Relaxed surfaces of Hf3TaMn3Fe5 (P3m1)

Miller indices refer to the conventional cell with roughly a = 4.8 Å, c = 8.0 Å. A slab's termination, or an adsorbate's site, needn't be the most stable one. Unless it was free, the lattice is the bulk crystal's, which may come from another functional.

A (11-20) slab (25 Fe, 15 Hf, 15 Mn and 5 Ta atoms, net moment 81.9 μB), relaxed in r2SCAN:
60
Lattice="8.0299 0 0 0 8.6366 0 0 0 27.4724" pbc="T T F"
Mn 5.676 7.615 7.35
Fe 1.301 6.536 7.645
Mn 5.51 1.456 8.672
Fe 7.586 2.941 8.717
Hf 7.979 0.032 8.821
Fe 3.382 2.862 8.766
Hf 3.99 5.683 8.752
Hf 3.038 8.592 8.766
Fe 1.467 4.39 8.875
Ta 7.039 5.779 8.936
Mn 5.524 3.654 9.932
Mn 5.52 7.901 9.926
Fe 1.463 2.168 9.984
Fe 1.493 6.5 10.006
Fe 1.479 0.023 11.236
Hf 4.01 1.44 11.238
Fe 3.493 7.208 11.234
Ta 7.006 1.437 11.281
Hf 3.016 4.324 11.266
Hf 7.986 4.307 11.295
Mn 5.53 5.779 11.259
Fe 7.533 7.215 11.264
Fe 1.473 2.145 12.483
Mn 5.532 3.612 12.485
Fe 1.482 6.48 12.504
Mn 5.529 7.924 12.484
Hf 3.013 0.01 13.736
Hf 7.985 0 13.736
Mn 5.53 1.449 13.736
Fe 3.479 2.882 13.736
Fe 7.532 2.878 13.736
Fe 1.478 4.334 13.736
Hf 4.017 5.774 13.736
Ta 6.995 5.772 13.736
Fe 1.473 2.145 14.99
Mn 5.532 3.612 14.988
Fe 1.482 6.48 14.969
Mn 5.529 7.924 14.988
Fe 1.479 0.023 16.236
Hf 4.01 1.44 16.234
Ta 7.006 1.437 16.192
Hf 3.016 4.324 16.207
Hf 7.986 4.307 16.178
Mn 5.53 5.779 16.213
Fe 3.493 7.208 16.239
Fe 7.533 7.215 16.209
Fe 1.463 2.168 17.488
Mn 5.524 3.654 17.541
Fe 1.493 6.5 17.467
Mn 5.52 7.901 17.546
Ta 7.039 5.779 18.537
Fe 1.467 4.39 18.598
Hf 7.979 0.032 18.652
Fe 3.382 2.862 18.707
Hf 3.99 5.683 18.72
Hf 3.038 8.592 18.706
Mn 5.51 1.456 18.8
Fe 7.586 2.941 18.755
Fe 1.301 6.536 19.827
Mn 5.676 7.615 20.123

A (11-20) slab with Fe10Hf6Mn4 beyond the crystal's formula (25 Fe, 15 Hf, 13 Mn and 3 Ta atoms, net moment 67.5 μB), relaxed in r2SCAN:
56
Lattice="8.0299 0 0 0 8.6366 0 0 0 24.9727" pbc="T T F"
Mn 5.48 1.452 7.387
Fe 7.62 2.799 7.547
Hf 2.958 0.025 7.585
Fe 3.381 2.938 7.591
Fe 1.477 4.441 7.567
Hf 4.081 5.714 7.563
Hf 7.921 8.504 7.607
Fe 7.024 5.635 7.923
Mn 5.55 3.651 8.664
Fe 1.503 6.52 8.702
Mn 5.499 7.885 8.653
Fe 1.466 2.127 8.751
Fe 1.467 0.014 9.992
Ta 7.013 1.438 10.023
Hf 4.021 1.451 10.007
Hf 3.024 4.332 10.006
Hf 8.01 4.315 10.013
Mn 5.512 5.775 10.025
Fe 3.482 7.207 9.973
Fe 7.531 7.216 10.004
Fe 1.473 2.146 11.237
Mn 5.54 3.624 11.237
Mn 5.53 7.934 11.221
Fe 1.473 6.481 11.255
Hf 3.004 0.011 12.486
Hf 7.983 -0.001 12.486
Mn 5.538 1.459 12.486
Fe 3.486 2.888 12.486
Fe 7.537 2.884 12.486
Fe 1.478 4.337 12.486
Hf 4.017 5.773 12.486
Ta 6.997 5.768 12.486
Fe 1.473 2.146 13.736
Mn 5.54 3.624 13.736
Fe 1.473 6.481 13.718
Mn 5.53 7.934 13.752
Ta 7.013 1.438 14.949
Mn 5.512 5.775 14.947
Fe 1.467 0.014 14.981
Hf 4.021 1.451 14.966
Hf 3.024 4.332 14.966
Hf 8.01 4.315 14.96
Fe 3.482 7.207 15
Fe 7.531 7.216 14.968
Fe 1.466 2.127 16.221
Mn 5.55 3.651 16.309
Fe 1.503 6.52 16.27
Mn 5.499 7.885 16.32
Fe 7.024 5.635 17.05
Hf 2.958 0.025 17.387
Fe 7.62 2.799 17.425
Fe 3.381 2.938 17.382
Fe 1.477 4.441 17.405
Hf 4.081 5.714 17.409
Hf 7.921 8.504 17.365
Mn 5.48 1.452 17.586

A (11-20) slab with Fe10Hf6Mn2Ta2 beyond the crystal's formula (25 Fe, 15 Hf, 11 Mn and 5 Ta atoms, net moment 67.3 μB), relaxed in r2SCAN:
56
Lattice="8.0299 0 0 0 8.6366 0 0 0 24.9727" pbc="T T F"
Hf 7.922 0.011 7.571
Hf 3.015 0.06 7.587
Fe 5.503 1.47 7.561
Fe 7.548 2.832 7.559
Fe 3.443 2.869 7.587
Fe 1.461 4.376 7.598
Hf 4.015 5.733 7.555
Ta 7.035 5.728 7.776
Mn 5.52 7.91 8.632
Fe 1.471 2.114 8.737
Mn 5.541 3.664 8.66
Fe 1.479 6.494 8.66
Fe 3.479 7.208 9.946
Fe 1.469 0 9.969
Hf 4.026 1.445 10.027
Ta 7.001 1.422 10.042
Hf 3.015 4.321 10.002
Mn 5.533 5.775 9.975
Fe 7.533 7.21 9.978
Hf 8.002 4.274 10.058
Fe 1.477 2.125 11.238
Mn 5.535 3.613 11.237
Fe 1.479 6.474 11.249
Mn 5.53 7.915 11.221
Mn 5.535 1.443 12.486
Fe 3.48 2.879 12.486
Fe 7.539 2.862 12.486
Fe 1.484 4.327 12.486
Hf 4.018 5.762 12.486
Ta 7.001 5.758 12.486
Hf 3.004 8.623 12.486
Hf 7.986 8.617 12.486
Fe 1.477 2.125 13.734
Mn 5.535 3.613 13.736
Fe 1.479 6.474 13.724
Mn 5.53 7.915 13.751
Hf 4.026 1.445 14.946
Ta 7.001 1.422 14.93
Hf 8.002 4.274 14.915
Fe 1.469 0 15.004
Hf 3.015 4.321 14.971
Mn 5.533 5.775 14.997
Fe 3.479 7.208 15.027
Fe 7.533 7.21 14.995
Fe 1.471 2.114 16.235
Mn 5.541 3.664 16.313
Fe 1.479 6.494 16.313
Mn 5.52 7.91 16.34
Ta 7.035 5.728 17.196
Hf 7.922 0.011 17.402
Hf 3.015 0.06 17.386
Fe 5.503 1.47 17.412
Fe 7.548 2.832 17.414
Fe 3.443 2.869 17.386
Fe 1.461 4.376 17.374
Hf 4.015 5.733 17.418

A (10-10) slab (10 Fe, 6 Hf, 6 Mn and 2 Ta atoms, net moment 25.1 μB), relaxed in RPBE with the first 12 atoms held:
24
Lattice="4.9313 0 0 0 8.1024 0 0 0 22.1673" pbc="T T F"
Mn 0 5.623 6.123
Hf 2.466 4.045 6.302
Ta 2.466 7.009 6.502
Fe 1.282 1.496 7.01
Fe 3.649 1.496 7.01
Fe 0 3.562 7.677
Fe 0 7.574 7.664
Mn 1.265 5.583 8.441
Mn 3.666 5.583 8.441
Fe 0 1.484 9.147
Hf 2.466 3.01 9.134
Hf 2.466 8.084 9.134
Hf 0 4.052 10.54
Mn 2.466 5.584 10.482
Ta 0 7.066 10.547
Fe 1.205 1.491 11.272
Fe 3.726 1.491 11.272
Fe 2.466 3.536 11.998
Fe 2.466 7.58 11.978
Mn 1.207 5.579 12.613
Mn 3.724 5.579 12.613
Fe 2.466 1.502 13.365
Hf 0 3.042 13.383
Hf 0 8.057 13.363

A (10-10) slab (10 Fe, 6 Hf, 6 Mn and 2 Ta atoms, net moment 25.1 μB), relaxed in RPBE with the first 12 atoms held:
24
Lattice="4.9313 0 0 0 8.1024 0 0 0 22.1673" pbc="T T F"
Fe 2.466 1.498 6.296
Hf 0 3.031 6.279
Hf 0 8.057 6.303
Mn 1.206 5.571 7.027
Mn 3.725 5.571 7.027
Fe 2.466 3.532 7.661
Fe 2.466 7.574 7.68
Fe 1.222 1.484 8.404
Fe 3.709 1.484 8.404
Hf 0 4.054 9.109
Mn 2.466 5.583 9.147
Ta 0 7.05 9.109
Fe 0 1.488 10.505
Hf 2.466 3.022 10.544
Hf 2.466 8.097 10.476
Mn 1.245 5.564 11.231
Mn 3.687 5.564 11.231
Fe 0 3.547 11.998
Fe 0 7.568 11.985
Fe 1.284 1.483 12.641
Fe 3.647 1.483 12.641
Ta 2.466 7.008 13.13
Hf 2.466 4.04 13.369
Mn 0 5.625 13.549

A (10-10) slab with H added as an adsorbate (20 Fe, 1 H, 12 Hf, 12 Mn and 4 Ta atoms, net moment 50.4 μB), relaxed in RPBE with the first 24 atoms held:
49
Lattice="4.9313 8.1024 0 -4.9313 8.1024 0 0 0 22.1673" pbc="T T F"
Hf 0 3.031 6.279
Hf 0 8.057 6.303
Fe -2.466 9.6 6.296
Fe 2.466 9.6 6.296
Hf 0 11.134 6.279
Hf 0 16.16 6.303
Mn -1.206 5.571 7.027
Mn 1.206 5.571 7.027
Mn -1.206 13.674 7.027
Mn 1.206 13.674 7.027
Fe -2.466 7.574 7.68
Fe 2.466 7.574 7.68
Fe -2.466 11.634 7.661
Fe 2.466 11.634 7.661
Fe -3.709 9.587 8.404
Fe -1.222 9.587 8.404
Fe 1.222 9.587 8.404
Fe 3.709 9.587 8.404
Hf 0 4.054 9.109
Mn -2.466 5.583 9.147
Mn 2.466 5.583 9.147
Ta 0 7.05 9.109
Hf 0 12.156 9.109
Ta 0 15.152 9.109
Fe -0.003 1.488 10.505
Hf -2.462 8.1 10.473
Hf 2.464 8.098 10.478
Fe 0.001 9.592 10.506
Hf -2.467 11.125 10.547
Hf 2.469 11.125 10.543
Mn -1.243 5.572 11.237
Mn 1.247 5.569 11.234
Mn -1.237 13.667 11.246
Mn 1.249 13.674 11.221
Fe 0 3.548 12.004
Fe -0.008 7.575 11.984
Fe -0.006 11.655 11.993
Fe -0.007 15.671 11.977
Fe -3.645 9.567 12.644
Fe -1.28 9.575 12.647
Fe 1.286 9.6 12.646
Fe 3.654 9.588 12.649
Ta 2.454 7.014 13.137
Ta -2.495 7.019 13.172
Hf 2.458 4.04 13.377
Hf 2.447 12.16 13.36
Mn 0.025 5.63 13.542
Mn -0.029 13.736 13.543
H -3.286 5.727 14.503

A (10-10) slab with H added as an adsorbate (20 Fe, 1 H, 12 Hf, 12 Mn and 4 Ta atoms, net moment 50.1 μB), relaxed in RPBE with the first 24 atoms held:
49
Lattice="4.9313 8.1024 0 -4.9313 8.1024 0 0 0 22.1673" pbc="T T F"
Mn 0 5.623 6.123
Mn 0 13.726 6.123
Hf -2.466 12.147 6.302
Hf 2.466 12.147 6.302
Ta -2.466 7.009 6.502
Ta 2.466 7.009 6.502
Fe -3.649 9.599 7.01
Fe -1.282 9.599 7.01
Fe 1.282 9.599 7.01
Fe 3.649 9.599 7.01
Fe 0 3.562 7.677
Fe 0 7.574 7.664
Fe 0 11.665 7.677
Fe 0 15.676 7.664
Mn -1.265 5.583 8.441
Mn 1.265 5.583 8.441
Mn -1.265 13.686 8.441
Mn 1.265 13.686 8.441
Fe 0 1.484 9.147
Hf -2.466 8.084 9.134
Hf 2.466 8.084 9.134
Fe 0 9.587 9.147
Hf -2.466 11.112 9.134
Hf 2.466 11.112 9.134
Hf -0.003 4.042 10.545
Mn -2.466 5.584 10.481
Mn 2.463 5.584 10.482
Ta 0.004 7.057 10.543
Hf 0.003 12.162 10.538
Ta -0.003 15.176 10.552
Fe -3.713 9.594 11.295
Fe -1.216 9.594 11.254
Fe 1.193 9.595 11.275
Fe 3.726 9.592 11.28
Fe -2.475 7.578 11.965
Fe 2.453 7.573 11.981
Fe -2.475 11.641 11.985
Fe 2.456 11.647 12.001
Mn -1.201 5.581 12.605
Mn 1.205 5.565 12.632
Mn -1.203 13.681 12.606
Mn 1.208 13.69 12.632
Hf -0.038 8.074 13.35
Hf 0.001 3.038 13.391
Fe -2.508 9.606 13.423
Fe 2.476 9.606 13.351
Hf -0.042 11.131 13.369
Hf 0.002 16.164 13.373
H -1.08 9.599 14.514

A (10-10) slab with H added as an adsorbate (20 Fe, 1 H, 12 Hf, 12 Mn and 4 Ta atoms, net moment 50.8 μB), relaxed in RPBE with the first 24 atoms held:
49
Lattice="4.9313 8.1024 0 -4.9313 8.1024 0 0 0 22.1673" pbc="T T F"
Mn 0 5.623 6.123
Mn 0 13.726 6.123
Hf -2.466 12.147 6.302
Hf 2.466 12.147 6.302
Ta -2.466 7.009 6.502
Ta 2.466 7.009 6.502
Fe -3.649 9.599 7.01
Fe -1.282 9.599 7.01
Fe 1.282 9.599 7.01
Fe 3.649 9.599 7.01
Fe 0 3.562 7.677
Fe 0 7.574 7.664
Fe 0 11.665 7.677
Fe 0 15.676 7.664
Mn -1.265 5.583 8.441
Mn 1.265 5.583 8.441
Mn -1.265 13.686 8.441
Mn 1.265 13.686 8.441
Fe 0 1.484 9.147
Hf -2.466 8.084 9.134
Hf 2.466 8.084 9.134
Fe 0 9.587 9.147
Hf -2.466 11.112 9.134
Hf 2.466 11.112 9.134
Hf 0 4.054 10.537
Mn -2.457 5.585 10.489
Mn 2.457 5.585 10.489
Ta 0 7.06 10.545
Hf 0 12.155 10.54
Ta 0 15.167 10.549
Fe -3.728 9.591 11.274
Fe -1.205 9.598 11.272
Fe 1.205 9.598 11.272
Fe 3.728 9.591 11.274
Fe -2.464 7.582 11.98
Fe 2.464 7.582 11.98
Fe -2.466 11.638 11.995
Fe 2.466 11.638 11.995
Mn -1.206 5.574 12.644
Mn 1.206 5.574 12.644
Mn -1.207 13.68 12.615
Mn 1.207 13.68 12.615
Hf 0 8.091 13.34
Hf 0 3.035 13.374
Fe -2.469 9.608 13.367
Fe 2.469 9.608 13.367
Hf 0 11.163 13.39
Hf 0 16.144 13.374
H 0 5.211 13.957
